Relaxed point defects in Cd3TeS2 (Fdd2)

Each is one defect in a periodic cell, named by the atoms that it adds and removes. Nearby atoms may have rearranged, and its site needn't be the most stable one. Unless it was free, the lattice is the bulk crystal's, which may come from another functional.

One interstitial Zn atom (Cd72S48Te24Zn), relaxed in r2SCAN+rVV10:
145
Lattice="-8.5787 -12.8701 6.0572 -8.5787 12.8701 -6.0572 4.2894 -12.8701 -12.1144" pbc="T T T"
S -4.481 -0.126 -16.564
Cd -2.297 -4.303 -14.975
Cd -6.277 -4.319 -14.922
S -6.43 -6.421 -13.484
S -2.147 -6.365 -13.493
S -6.464 -2.218 -13.48
Te -6.402 2.019 -13.515
Cd -4.276 -6.646 -12.099
Cd -8.585 -6.151 -12.126
Cd -0.006 -6.17 -12.112
Cd -8.299 -10.974 -12.004
Cd 0.104 -10.831 -11.995
Cd -4.396 -1.953 -12.041
Cd -4.411 -10.759 -11.925
Cd -8.434 -2.08 -11.873
Cd -4.155 2.052 -11.846
Zn -10.782 -10.313 -10.743
S -8.435 -12.963 -10.486
S -4.251 -12.852 -10.49
S -0.059 -12.848 -10.489
S -4.271 -8.636 -10.502
Te -8.6 -8.458 -10.507
Te 0.03 -8.467 -10.504
Te -4.253 -4.329 -10.538
S -8.597 -4.215 -10.478
S -8.585 0.032 -10.462
S -4.298 -0.016 -10.415
Cd -10.74 -12.363 -9.22
Cd -6.359 -13.158 -9.08
Cd 2.03 -13.16 -9.073
Cd -2.151 -12.613 -9.061
Cd -10.729 -0.208 -9.077
Cd -2.143 -0.234 -9.064
Cd -6.447 0.236 -9.064
Cd -2.296 -17.241 -8.952
Cd 2.349 -8.498 -8.951
Cd -6.56 -4.417 -8.989
Cd -6.278 -17.19 -8.885
Cd -6.258 -8.522 -8.936
Cd -2.273 -8.521 -8.904
Cd -10.574 -4.304 -8.872
Cd -1.99 -4.32 -8.893
Cd -6.626 4.369 -8.855
Cd -10.853 -8.512 -8.625
Te -10.71 -14.718 -7.587
S -2.128 -10.633 -7.464
S -6.433 -6.453 -7.487
S -2.138 -6.424 -7.459
S -10.744 -2.179 -7.46
S -2.148 -2.208 -7.453
Te -6.433 -2.065 -7.477
Te -10.743 2.071 -7.455
S -6.433 2.223 -7.472
S -6.438 -19.291 -7.444
S -2.148 -19.267 -7.439
S -6.435 -15.093 -7.436
Te -2.135 -14.893 -7.441
Te -6.472 -10.863 -7.45
S -10.718 -6.359 -7.368
S -6.451 6.464 -7.42
S -10.682 -10.603 -7.199
Cd -4.293 -19.522 -6.063
Cd 0.017 -6.669 -6.076
Cd -4.302 -6.209 -6.094
Cd -8.524 -6.66 -6.037
Cd -12.919 -6.162 -6.038
Cd -8.601 6.684 -6.046
Cd -4.643 -23.814 -5.903
Cd -8.48 -14.92 -5.908
Cd -4.449 -14.885 -5.89
Cd -4.138 -10.838 -5.937
Cd -0.13 -10.749 -5.873
Cd -4.146 -2.101 -5.872
Cd -8.738 -2.011 -5.931
Cd -8.421 2.026 -5.924
Cd -4.448 2.111 -5.873
Cd -8.497 10.703 -5.894
Cd -12.71 -2.072 -5.837
Cd -8.677 -10.753 -5.695
S -4.221 -21.53 -4.486
S -8.604 -17.05 -4.467
Te 0.018 -4.386 -4.459
S -4.322 -4.24 -4.48
S -4.291 4.237 -4.456
Te -4.277 -17.26 -4.423
S -8.55 -12.898 -4.351
S -4.283 -12.849 -4.402
S -8.519 -8.583 -4.37
S 0.007 -8.629 -4.445
Te -4.305 -8.471 -4.447
Te -12.91 -8.412 -4.38
Te -8.556 -4.372 -4.446
S -12.89 -4.197 -4.426
S -12.876 0.022 -4.387
S -8.575 0.006 -4.42
S -4.307 0.004 -4.446
Te -8.589 4.394 -4.447
S -8.592 8.629 -4.414
Cd -2.164 0.224 -3.066
Cd -6.396 -12.636 -2.99
Cd -2.321 -4.449 -2.956
Cd -15.02 -0.272 -3.012
Cd -6.438 -0.227 -3.039
Cd -10.705 0.236 -3.033
Cd -6.614 -17.271 -2.917
Cd -10.559 -8.427 -2.891
Cd -1.993 -8.448 -2.906
Cd -10.876 -4.438 -2.92
Cd -6.275 4.502 -2.907
Cd -6.544 -8.495 -2.769
Cd -14.872 -4.326 -2.821
Cd -6.273 -4.32 -2.835
Cd -10.872 4.382 -2.843
Te -10.691 -2.064 -1.454
Te -2.173 -2.078 -1.486
Te -6.456 2.094 -1.468
S -2.215 2.224 -1.481
S -6.429 -19.312 -1.418
Te -6.413 -14.928 -1.393
Te -10.731 -10.802 -1.414
S -6.412 -10.647 -1.393
S -10.721 -6.416 -1.362
S -6.418 -6.389 -1.354
S -2.143 -6.425 -1.391
S -15.035 -2.214 -1.386
S -6.443 -2.193 -1.424
Te -15.036 2.093 -1.439
S -10.675 2.238 -1.447
Cd -12.87 -6.659 -0.005
Cd -4.262 -6.632 0.011
Cd -8.581 -6.159 0.009
Cd -8.731 -14.869 0.143
Cd -8.42 -10.839 0.132
Cd -12.99 -2.069 0.111
Cd -4.443 -2 0.115
Cd -4.443 -10.754 0.224
Cd -8.424 -2.08 0.184
S -4.275 -8.613 1.617
Te -8.591 -8.462 1.605
Te -12.86 -4.402 1.636
Te -4.267 -4.351 1.627
S -8.585 -4.192 1.624
S -8.569 -12.849 1.661
Cd -6.277 -8.386 3.134
Cd -10.887 -8.484 3.194

One interstitial Zn atom (Cd72S48Te24Zn, charge +1, atomic moments summing to 0.6 μB), relaxed in r2SCAN+rVV10:
145
Lattice="-8.5787 -12.8701 6.0572 -8.5787 12.8701 -6.0572 4.2894 -12.8701 -12.1144" pbc="T T T"
S -4.388 -0.041 -16.567
Cd -6.502 -0.27 -15.138
Cd -2.295 -4.33 -14.994
Cd -6.282 -4.328 -14.947
S -6.436 -6.424 -13.49
S -2.142 -6.384 -13.505
S -6.449 -2.216 -13.515
Te -6.424 2.014 -13.514
Cd -8.256 -10.947 -12.059
Cd -4.272 -6.644 -12.116
Cd -8.589 -6.152 -12.14
Cd -0.004 -6.173 -12.122
Cd 0.079 -10.843 -11.992
Cd -4.406 -1.975 -12.034
Cd -4.406 -10.759 -11.921
Cd -8.422 -2.074 -11.906
Cd -4.148 2.034 -11.908
Zn -10.786 -10.129 -10.867
S -8.504 -12.894 -10.5
S -4.269 -12.852 -10.487
S -0.027 -12.859 -10.484
S -4.28 -8.63 -10.508
Te -8.614 -8.475 -10.495
Te 0.037 -8.473 -10.511
Te -4.253 -4.342 -10.533
S -8.586 -4.214 -10.502
S -8.583 0.029 -10.482
S -4.29 -0.006 -10.448
Cd -10.726 -12.417 -9.225
Cd -6.391 -13.136 -9.09
Cd -2.144 -12.618 -9.075
Cd -10.732 -0.195 -9.099
Cd -2.147 -0.231 -9.077
Cd -6.44 0.252 -9.093
Cd -2.299 -17.234 -8.973
Cd -6.562 -4.399 -8.989
Cd -6.269 -17.193 -8.896
Cd -6.235 -8.501 -8.918
Cd -2.271 -8.515 -8.915
Cd 2.337 -8.512 -8.934
Cd -10.569 -4.261 -8.906
Cd -1.984 -4.319 -8.895
Cd -6.601 4.366 -8.897
Cd -10.847 -8.404 -8.599
Te -10.713 -14.747 -7.582
S -2.141 -19.269 -7.451
S -6.444 -15.083 -7.464
Te -2.132 -14.893 -7.459
Te -6.461 -10.852 -7.461
S -2.132 -10.632 -7.485
S -6.433 -6.436 -7.487
S -2.135 -6.424 -7.465
S -10.744 -2.157 -7.472
S -2.145 -2.202 -7.465
Te -6.43 -2.042 -7.494
Te -10.733 2.085 -7.485
S -6.427 2.233 -7.496
S -6.444 6.461 -7.458
S -6.425 -19.295 -7.446
S -10.708 -10.604 -7.358
S -10.707 -6.287 -7.346
Cd -4.276 -19.534 -6.079
Cd 0.019 -6.666 -6.087
Cd -4.292 -6.196 -6.093
Cd -8.587 6.692 -6.073
Cd -4.697 -23.811 -5.991
Cd -8.507 -6.627 -6.016
Cd -12.925 -6.14 -6.025
Cd -8.47 -14.933 -5.905
Cd -4.452 -14.89 -5.918
Cd -4.13 -10.837 -5.941
Cd -0.152 -10.751 -5.877
Cd -12.719 -2.056 -5.857
Cd -4.144 -2.103 -5.888
Cd -8.735 -2 -5.95
Cd -8.416 2.032 -5.95
Cd -4.453 2.11 -5.886
Cd -8.472 10.729 -5.884
Cd -8.71 -10.755 -5.782
S -4.188 -21.575 -4.482
S -8.598 -17.059 -4.469
S 0.012 -8.626 -4.464
Te -4.3 -8.466 -4.465
Te 0.015 -4.379 -4.473
S -4.309 -4.228 -4.476
S -4.316 0.001 -4.459
S -4.298 4.241 -4.477
Te -8.581 4.405 -4.476
Te -4.279 -17.267 -4.442
S -8.573 -12.874 -4.397
S -4.287 -12.855 -4.425
S -8.549 -8.604 -4.423
Te -12.882 -8.435 -4.433
Te -8.551 -4.341 -4.433
S -12.885 -4.172 -4.426
S -12.887 0.04 -4.398
S -8.57 0.017 -4.436
S -8.589 8.641 -4.433
Cd -10.7 0.241 -3.065
Cd -2.173 0.208 -3.097
Cd -6.414 -12.63 -3.032
Cd -15.018 -0.295 -3.033
Cd -6.441 -0.235 -3.045
Cd -6.609 -17.276 -2.918
Cd -10.561 -8.426 -2.897
Cd -1.986 -8.426 -2.925
Cd -10.874 -4.409 -2.91
Cd -2.308 -4.425 -2.947
Cd -10.865 4.401 -2.88
Cd -6.278 4.479 -2.919
Cd -6.565 -8.507 -2.822
Cd -14.876 -4.318 -2.839
Cd -6.26 -4.319 -2.833
Te -2.153 -2.055 -1.464
Te -6.466 2.081 -1.471
S -2.27 2.225 -1.521
S -10.643 2.253 -1.48
S -6.418 -19.315 -1.422
Te -6.417 -14.916 -1.42
Te -10.733 -10.804 -1.425
S -6.417 -10.649 -1.428
S -10.721 -6.41 -1.383
S -6.424 -6.409 -1.387
S -2.142 -6.415 -1.402
S -15.03 -2.206 -1.39
S -6.438 -2.192 -1.424
Te -10.697 -2.028 -1.442
Te -15.043 2.089 -1.421
Cd -12.874 -6.654 -0.027
Cd -4.272 -6.646 -0.018
Cd -8.577 -6.173 -0.012
Cd -8.725 -14.864 0.128
Cd -8.415 -10.843 0.106
Cd -12.995 -2.052 0.115
Cd -4.443 -2.008 0.114
Cd -4.441 -10.753 0.177
Cd -8.42 -2.078 0.18
S -4.279 -8.626 1.599
Te -8.584 -8.473 1.593
Te -12.855 -4.391 1.621
Te -4.272 -4.368 1.605
S -8.585 -4.2 1.602
S -8.561 -12.844 1.656
Cd -6.269 -8.376 3.119
Cd -10.894 -8.465 3.165

One interstitial F atom (Cd36FS24Te12, charge +1), relaxed in r2SCAN+rVV10:
73
Lattice="0 0 12.1144 -12.8681 0 6.0572 0 -12.8701 6.0572" pbc="T T T"
Cd -2.222 -0.304 3.024
Cd -2.026 -4.35 3.246
Te -6.467 -2.075 4.644
S -2.182 -6.454 4.726
S -2.205 -2.225 4.669
Cd -4.381 -6.02 5.912
Cd -0.202 -10.785 6.242
Cd -8.794 -1.986 6.16
Cd -0.191 -1.998 6.183
Cd -4.195 -2.112 6.271
F -5.09 -7.851 7.017
Te -8.599 -4.374 7.621
S -0.067 -12.84 7.721
S -4.306 -4.252 7.691
S -4.337 -0.01 7.697
S -8.62 -0.024 7.753
Te -3.967 -9.118 8.38
Cd -6.512 -12.683 9.073
Cd -1.554 -7.929 9.144
Cd -6.468 -0.19 9.134
Cd -10.579 -8.472 9.154
Cd -10.872 -4.37 9.209
Cd -6.337 -4.334 9.24
Cd -2.289 -4.285 9.218
Cd -6.687 -8.598 9.39
Te -2.384 -10.681 10.45
Te -10.803 -10.815 10.665
S -6.559 -10.757 10.738
S -10.698 -6.436 10.656
S -6.423 -6.445 10.675
S -6.487 -2.222 10.672
Te -10.754 -2.016 10.698
Te -2.145 -1.941 10.691
S -2.113 -6.256 10.826
Cd -12.806 -6.613 12.044
Cd -4.312 -6.74 12.092
Cd -8.582 -6.196 12.073
Cd -4.479 -2.142 12.187
Cd -8.544 -10.909 12.279
Cd -4.546 -10.832 12.288
Cd -8.458 -2.086 12.286
S -0.111 -12.745 13.622
S -12.677 -8.614 13.643
S -4.271 -8.704 13.688
Te -8.533 -8.487 13.679
Te -0.064 -8.436 13.7
Te -4.281 -4.466 13.713
Te -12.857 -4.375 13.718
S -8.638 -4.222 13.675
S -8.653 -0.003 13.736
S -0.033 -4.147 13.773
S -4.37 -0.181 13.772
Cd -10.776 -12.614 15.139
Cd -2.182 -12.55 15.102
Cd -10.845 -0.192 15.061
Cd -6.636 -4.38 15.189
Cd -10.749 -8.469 15.346
Cd -6.245 -8.468 15.251
Cd -2.341 -8.507 15.34
Cd -10.571 -4.305 15.347
S -10.745 -10.617 16.728
S -6.476 -6.408 16.687
S -10.788 -2.152 16.714
Te -6.407 -10.772 16.833
S -2.184 -10.616 16.772
S -10.696 -6.397 16.801
Cd -12.801 -10.713 18.169
Cd -8.515 -6.683 18.177
Cd -12.794 -6.094 18.226
Cd -4.099 -11.038 18.353
Cd -8.762 -10.789 18.35
Cd -12.731 -2.052 18.37
S -8.534 -8.664 19.776

One interstitial F atom (Cd72FS48Te24, charge -1), relaxed in r2SCAN+rVV10:
145
Lattice="-8.5787 -12.8701 6.0572 -8.5787 12.8701 -6.0572 4.2894 -12.8701 -12.1144" pbc="T T T"
S -4.305 -0.024 -16.527
Cd -2.295 -4.416 -15.052
Cd -6.443 -0.258 -15.147
Cd -6.261 -4.336 -14.977
Te -2.137 -2.051 -13.558
S -6.414 -6.419 -13.511
S -2.14 -6.43 -13.523
S -6.44 -2.221 -13.53
Te -6.448 2.044 -13.545
Cd -8.615 -6.218 -12.189
Cd -4.273 -6.673 -12.131
Cd -0.008 -6.187 -12.132
Cd 0.151 -10.851 -11.996
Cd -8.372 -10.849 -11.952
Cd -4.438 -2.012 -11.994
Cd -4.131 2.017 -12.001
Cd -4.436 -10.771 -11.926
Cd -8.433 -2.105 -11.933
S -8.556 -12.892 -10.465
S -4.28 -12.862 -10.475
S 0 -12.864 -10.473
S -4.27 -8.642 -10.509
Te -8.569 -8.461 -10.505
Te -0.014 -8.478 -10.519
Te -4.268 -4.388 -10.52
S -8.586 -4.253 -10.548
S -8.577 -0.01 -10.488
S -4.284 0.004 -10.479
Cd -6.425 -13.129 -9.088
Cd -2.135 -12.652 -9.084
Cd -10.715 -12.632 -9.119
Cd -10.727 -0.216 -9.089
Cd -2.142 -0.204 -9.082
Cd -6.428 0.248 -9.104
Cd -2.294 -17.375 -8.965
Cd -6.262 -8.445 -8.956
Cd 2.293 -8.448 -8.963
Cd -6.597 -4.423 -8.996
Cd -6.281 -17.22 -8.922
Cd -10.875 -8.539 -8.918
Cd -2.293 -8.541 -8.894
Cd -10.565 -4.355 -8.939
Cd -1.983 -4.341 -8.909
Cd -6.584 4.356 -8.904
S -2.129 -19.428 -7.531
S -6.438 -15.101 -7.481
Te -2.125 -14.964 -7.512
Te -6.443 -10.826 -7.49
S -10.715 -10.664 -7.496
S -2.132 -10.671 -7.481
S -10.729 -6.439 -7.474
S -6.426 -6.419 -7.451
S -2.132 -6.437 -7.465
S -10.715 -2.233 -7.526
S -2.164 -2.216 -7.509
Te -6.422 -2.053 -7.508
S -6.424 2.221 -7.495
S -6.426 6.463 -7.473
S -6.444 -19.296 -7.448
Te -10.798 2.043 -7.448
Cd -4.243 -19.579 -6.132
Cd -8.581 -6.66 -6.089
Cd 0.007 -6.688 -6.063
Cd -12.869 -6.219 -6.073
Cd -4.28 -6.181 -6.081
Cd -8.578 6.689 -6.089
Cd -4.428 -14.915 -5.951
Cd -8.739 -2.011 -5.96
Cd -8.443 2.022 -5.975
Cd -8.431 -14.976 -5.887
Cd -4.135 -10.854 -5.935
Cd -8.734 -10.774 -5.877
Cd -0.152 -10.781 -5.867
Cd -12.686 -2.139 -5.9
Cd -4.134 -2.085 -5.888
Cd -4.412 2.103 -5.914
Cd -8.383 10.796 -5.929
Cd -4.482 -23.649 -5.833
Te -4.275 -17.298 -4.489
S -8.579 -17.094 -4.456
S -8.592 -12.882 -4.454
S -4.273 -12.893 -4.45
S -8.585 -8.631 -4.488
Te -12.866 -8.493 -4.451
Te -4.282 -8.468 -4.479
Te -8.559 -4.375 -4.47
Te 0.028 -4.4 -4.464
S -12.88 -4.252 -4.467
S -4.295 -4.21 -4.465
S -4.296 4.227 -4.476
Te -8.578 4.395 -4.484
S -8.577 8.67 -4.484
S -4.296 -21.502 -4.445
S 0.009 -8.659 -4.45
S -12.746 -0.093 -4.446
S -8.549 0.004 -4.445
S -4.304 0.009 -4.447
Cd -6.429 -12.637 -3.086
Cd -6.431 -0.238 -3.053
Cd -10.672 0.228 -3.039
Cd -2.168 0.231 -3.04
Cd -6.571 -17.287 -2.92
Cd -10.551 -8.488 -2.886
Cd -6.59 -8.515 -2.888
Cd -1.99 -8.484 -2.892
Cd -10.881 -4.406 -2.932
Cd -2.287 -4.405 -2.932
Cd -6.281 4.419 -2.927
Cd -14.852 -4.278 -2.833
Cd -6.274 -4.331 -2.85
Cd -10.848 4.356 -2.841
S -6.42 -10.649 -1.558
S -15.017 -2.116 -1.504
S -6.435 -19.304 -1.392
Te -6.415 -14.917 -1.444
Te -10.642 -10.828 -1.37
S -10.727 -6.425 -1.424
S -6.43 -6.428 -1.414
S -2.131 -6.427 -1.422
S -6.439 -2.203 -1.429
Te -10.695 -2.056 -1.419
Te -2.14 -2.053 -1.422
Te -6.445 2.051 -1.436
S -10.698 2.214 -1.427
S -2.145 2.212 -1.425
Te -15.018 2.027 -1.272
Cd -12.856 -6.664 -0.025
Cd -4.268 -6.652 -0.032
Cd -8.589 -6.163 -0.034
Cd -8.744 -14.914 0.093
Cd -13.054 -1.99 0.061
Cd -4.447 -2.015 0.125
Cd -8.265 -10.852 0.212
Cd -8.413 -2.089 0.194
Cd -4.553 -10.791 0.252
S -8.666 -12.946 1.626
F -6.394 -10.822 1.586
S -4.186 -8.586 1.581
Te -8.664 -8.41 1.59
Te -12.853 -4.362 1.571
Te -4.272 -4.378 1.602
S -8.573 -4.207 1.608
Cd -6.416 -12.908 2.878
Cd -6.278 -8.681 3.008
Cd -10.909 -8.522 3.216

One interstitial F atom (Cd72FS48Te24, atomic moments summing to 0.7 μB), relaxed in r2SCAN+rVV10:
145
Lattice="-8.5787 -12.8701 6.0572 -8.5787 12.8701 -6.0572 4.2894 -12.8701 -12.1144" pbc="T T T"
S -4.307 -0.024 -16.526
Cd -6.444 -0.261 -15.145
Cd -2.297 -4.416 -15.05
Cd -6.257 -4.331 -14.972
Te -2.137 -2.051 -13.555
S -6.418 -6.417 -13.511
S -2.141 -6.432 -13.522
S -6.436 -2.218 -13.523
Te -6.452 2.047 -13.545
Cd -8.618 -6.221 -12.194
Cd -4.276 -6.67 -12.131
Cd -0.007 -6.185 -12.133
Cd -8.372 -10.849 -11.962
Cd 0.149 -10.849 -11.995
Cd -4.435 -2.007 -11.986
Cd -4.127 2.013 -12.011
Cd -4.441 -10.773 -11.924
Cd -8.431 -2.109 -11.931
S -8.59 -4.259 -10.552
S -8.565 -12.885 -10.474
S -4.284 -12.864 -10.475
S 0 -12.86 -10.475
S -4.271 -8.642 -10.513
Te -8.576 -8.467 -10.51
Te -0.018 -8.478 -10.518
Te -4.271 -4.385 -10.519
S -8.577 -0.012 -10.488
S -4.273 0.016 -10.469
Cd -6.43 -13.129 -9.093
Cd -2.138 -12.654 -9.085
Cd -10.72 -12.633 -9.118
Cd -10.727 -0.221 -9.091
Cd -2.132 -0.212 -9.075
Cd -6.431 0.242 -9.104
Cd -2.292 -17.37 -8.967
Cd -6.259 -8.446 -8.963
Cd 2.294 -8.446 -8.965
Cd -6.601 -4.426 -8.999
Cd -6.283 -17.217 -8.92
Cd -10.881 -8.539 -8.917
Cd -2.298 -8.541 -8.893
Cd -10.565 -4.357 -8.938
Cd -1.984 -4.343 -8.912
Cd -6.591 4.356 -8.899
S -2.139 -19.437 -7.544
S -6.444 -19.298 -7.452
S -6.441 -15.098 -7.482
Te -2.124 -14.966 -7.511
Te -6.447 -10.823 -7.495
S -10.713 -10.664 -7.498
S -2.132 -10.673 -7.484
S -10.73 -6.442 -7.473
S -6.429 -6.427 -7.457
S -2.135 -6.437 -7.466
S -10.716 -2.235 -7.527
S -2.166 -2.217 -7.506
Te -6.425 -2.057 -7.51
Te -10.795 2.043 -7.454
S -6.417 2.217 -7.497
S -6.427 6.463 -7.474
Cd -4.249 -19.579 -6.131
Cd -8.582 -6.66 -6.091
Cd 0.004 -6.689 -6.065
Cd -12.863 -6.218 -6.068
Cd -4.282 -6.181 -6.083
Cd -8.577 6.692 -6.088
Cd -4.43 -14.917 -5.953
Cd -8.741 -2.012 -5.96
Cd -8.437 2.021 -5.978
Cd -8.431 -14.977 -5.885
Cd -4.132 -10.856 -5.939
Cd -8.737 -10.776 -5.878
Cd -0.158 -10.783 -5.865
Cd -12.684 -2.143 -5.899
Cd -4.138 -2.09 -5.888
Cd -4.422 2.101 -5.902
Cd -8.382 10.796 -5.926
Cd -4.493 -23.649 -5.825
Te -4.276 -17.298 -4.489
S -8.577 -17.096 -4.453
S -8.592 -12.881 -4.45
S -4.274 -12.892 -4.454
S 0.011 -8.659 -4.452
S -8.58 -8.632 -4.49
Te -4.283 -8.473 -4.482
Te -8.56 -4.377 -4.47
Te 0.027 -4.404 -4.463
S -12.88 -4.255 -4.464
S -4.298 -4.214 -4.466
S -4.298 4.229 -4.477
Te -8.578 4.392 -4.487
S -8.578 8.67 -4.483
S -4.297 -21.502 -4.446
Te -12.867 -8.505 -4.445
S -12.745 -0.097 -4.445
S -8.553 0.006 -4.448
S -4.306 0.005 -4.448
Cd -6.427 -12.641 -3.087
Cd -6.435 -0.24 -3.052
Cd -10.671 0.225 -3.036
Cd -2.178 0.232 -3.035
Cd -6.571 -17.291 -2.917
Cd -10.537 -8.47 -2.894
Cd -6.589 -8.515 -2.887
Cd -1.986 -8.483 -2.895
Cd -10.88 -4.404 -2.93
Cd -2.291 -4.405 -2.933
Cd -6.281 4.419 -2.925
Cd -14.853 -4.278 -2.833
Cd -6.275 -4.331 -2.849
Cd -10.847 4.358 -2.839
S -6.416 -10.652 -1.559
S -15.02 -2.116 -1.505
S -6.43 -19.31 -1.385
Te -6.414 -14.92 -1.442
Te -10.644 -10.814 -1.369
S -10.723 -6.427 -1.418
S -6.432 -6.43 -1.412
S -2.13 -6.429 -1.424
S -6.44 -2.204 -1.429
Te -10.695 -2.058 -1.417
Te -2.14 -2.055 -1.421
Te -6.449 2.051 -1.436
S -10.701 2.214 -1.43
S -2.147 2.213 -1.427
Te -15.033 2.032 -1.278
Cd -12.861 -6.66 -0.025
Cd -4.268 -6.647 -0.035
Cd -8.583 -6.156 -0.031
Cd -8.744 -14.923 0.092
Cd -13.056 -1.991 0.06
Cd -4.452 -2.011 0.125
Cd -8.243 -10.862 0.214
Cd -8.412 -2.09 0.195
Cd -4.543 -10.794 0.255
S -8.675 -12.945 1.621
F -6.39 -10.827 1.584
S -4.182 -8.584 1.576
Te -8.678 -8.419 1.584
Te -12.854 -4.36 1.572
Te -4.268 -4.375 1.602
S -8.573 -4.208 1.611
Cd -6.412 -12.917 2.877
Cd -6.265 -8.683 3.001
Cd -10.923 -8.523 3.222

One interstitial B atom (BCd36S24Te12, charge +3), relaxed in r2SCAN+rVV10:
73
Lattice="0 0 12.1144 -12.8681 0 6.0572 0 -12.8701 6.0572" pbc="T T T"
S -0.045 -0.036 1.665
Cd -6.21 -0.07 3.006
Cd -2.138 -0.333 3.059
Cd -1.94 -4.34 3.234
S -2.109 -6.417 4.664
S -2.118 -2.242 4.669
Te -6.434 -2.142 4.735
Cd -4.232 -6.155 6.029
Cd -8.775 -2.096 6.237
Cd -4.072 -2.107 6.248
Cd -0.158 -2.015 6.238
Cd -0.407 -10.781 6.407
Te -4.287 -8.447 7.62
S -4.239 -4.225 7.647
S -0.066 -8.622 7.684
S -8.578 -0.047 7.685
Te -8.564 -4.454 7.774
S -4.268 -0.086 7.774
Cd -6.466 -0.241 9.059
Cd -2.019 -8.37 9.24
Cd -2.263 -4.438 9.2
Cd -6.167 -4.339 9.236
Cd -6.428 -8.223 9.288
Cd -10.926 -4.39 9.277
Cd -10.74 -8.515 9.357
S -6.955 -10.664 10.196
Te -2.285 -10.818 10.597
S -10.713 -6.431 10.742
S -6.352 -2.215 10.652
Te -2.055 -2.094 10.679
Te -10.714 -1.968 10.729
S -2.118 -6.403 10.761
S -6.412 -6.311 10.833
Te -10.985 -10.82 10.88
Cd -8.392 -2.604 11.982
Cd -12.858 -6.696 12.103
Cd -4.221 -6.628 12.136
Cd -8.616 -6.25 12.149
Cd -4.353 -2.052 12.192
Cd -8.606 -10.897 12.279
Cd -3.976 -10.778 12.729
S -0.037 -12.821 13.723
Te -8.552 -8.533 13.712
Te -0.001 -8.483 13.673
Te -12.865 -4.403 13.674
Te -4.199 -4.355 13.723
S -4.201 -0.034 13.697
S -4.257 -8.571 13.779
S -8.568 -4.279 13.789
Cd -10.738 -12.633 15.052
Cd -2.102 -12.662 15.224
Cd -10.898 -8.496 15.224
Cd -6.484 -4.42 15.223
Cd -6.277 -8.489 15.281
Cd -10.649 -4.29 15.286
Cd -10.961 -0.176 15.301
Cd -2.235 -8.493 15.368
S -10.898 -10.638 16.615
Te -6.435 -10.852 16.739
S -2.216 -10.64 16.749
S -10.778 -6.426 16.706
S -6.364 -6.447 16.751
S -10.713 -2.214 16.752
Cd -8.581 -6.215 17.808
Cd -8.863 -10.774 17.967
Cd -12.836 -10.83 18.231
Cd -12.858 -6.15 18.196
Cd -4.169 -10.84 18.327
Cd -12.689 -2.101 18.38
S -12.845 -4.204 19.799
S -8.61 -12.289 20.115
S -8.562 -9.108 20.079
B -8.129 -10.693 20.894

One interstitial B atom (BCd36S24Te12, charge +1), loosely relaxed in r2SCAN+rVV10:
73
Lattice="0 0 12.1144 -12.8681 0 6.0572 0 -12.8701 6.0572" pbc="T T T"
S -0.032 -0.063 1.641
Cd -2.105 -0.278 3.101
Cd -2 -4.326 3.213
Te -6.425 -1.901 4.547
S -2.119 -6.393 4.683
S -2.164 -2.245 4.673
Cd -4.244 -6.138 6.082
Cd -4.184 -2.075 6.21
Cd -8.665 -2.007 6.167
Cd -0.154 -1.995 6.178
Cd -0.249 -10.807 6.34
S -0.106 -8.592 7.582
Te -4.375 -8.429 7.68
Te -8.539 -4.393 7.709
S -4.307 -4.176 7.681
S -4.277 -0.061 7.756
S -8.564 -0.047 7.759
Cd -6.314 -12.356 9.082
Cd -6.424 -0.289 9.097
Cd -2.045 -8.451 9.205
Cd -10.895 -4.489 9.217
Cd -2.286 -4.421 9.189
Cd -6.229 -4.312 9.332
Cd -10.581 -8.707 9.356
Cd -6.488 -8.655 9.486
Te -2.136 -10.813 10.694
S -10.621 -6.533 10.675
S -6.431 -6.43 10.719
S -2.126 -6.431 10.714
Te -10.726 -2.093 10.669
Te -2.102 -2.084 10.705
S -6.456 -2.193 10.778
Te -10.721 -10.949 10.957
S -6.209 -10.604 11.044
Cd -12.791 -6.644 12.023
Cd -4.271 -6.667 12.077
Cd -0.027 -6.184 12.124
Cd -8.546 -6.135 12.128
Cd -8.467 -2.052 12.338
Cd -4.406 -1.964 12.256
Cd -8.293 -10.866 12.365
Cd -4.216 -10.745 12.551
S -0.126 -12.846 13.748
Te -8.565 -8.423 13.74
Te -12.861 -4.389 13.671
Te -4.238 -4.371 13.67
S -8.568 -4.168 13.748
S -0.001 -4.242 13.741
S -4.132 -8.54 13.788
Cd -10.756 -12.697 15.083
Cd -10.966 -8.407 15.136
Cd -2.189 -12.642 15.227
Cd -6.201 -8.39 15.196
Cd -6.503 -4.292 15.234
Cd -10.612 -4.285 15.27
Cd -11.015 -0.214 15.278
Cd -2.169 -8.495 15.391
S -10.951 -10.569 16.485
Te -6.293 -10.79 16.658
S -10.782 -6.413 16.719
S -6.342 -6.372 16.725
S -2.149 -10.637 16.779
S -10.699 -2.23 16.771
Cd -8.807 -10.552 17.645
Cd -8.559 -6.221 17.8
Cd -12.705 -10.839 18.307
Cd -4.092 -10.829 18.411
Cd -12.696 -2.139 18.37
S -9.283 -12.595 19.355
Te -12.759 -8.478 19.794
S -4.186 -12.866 19.86
S -8.456 -9.641 20.13
B -8.112 -11.479 20.231
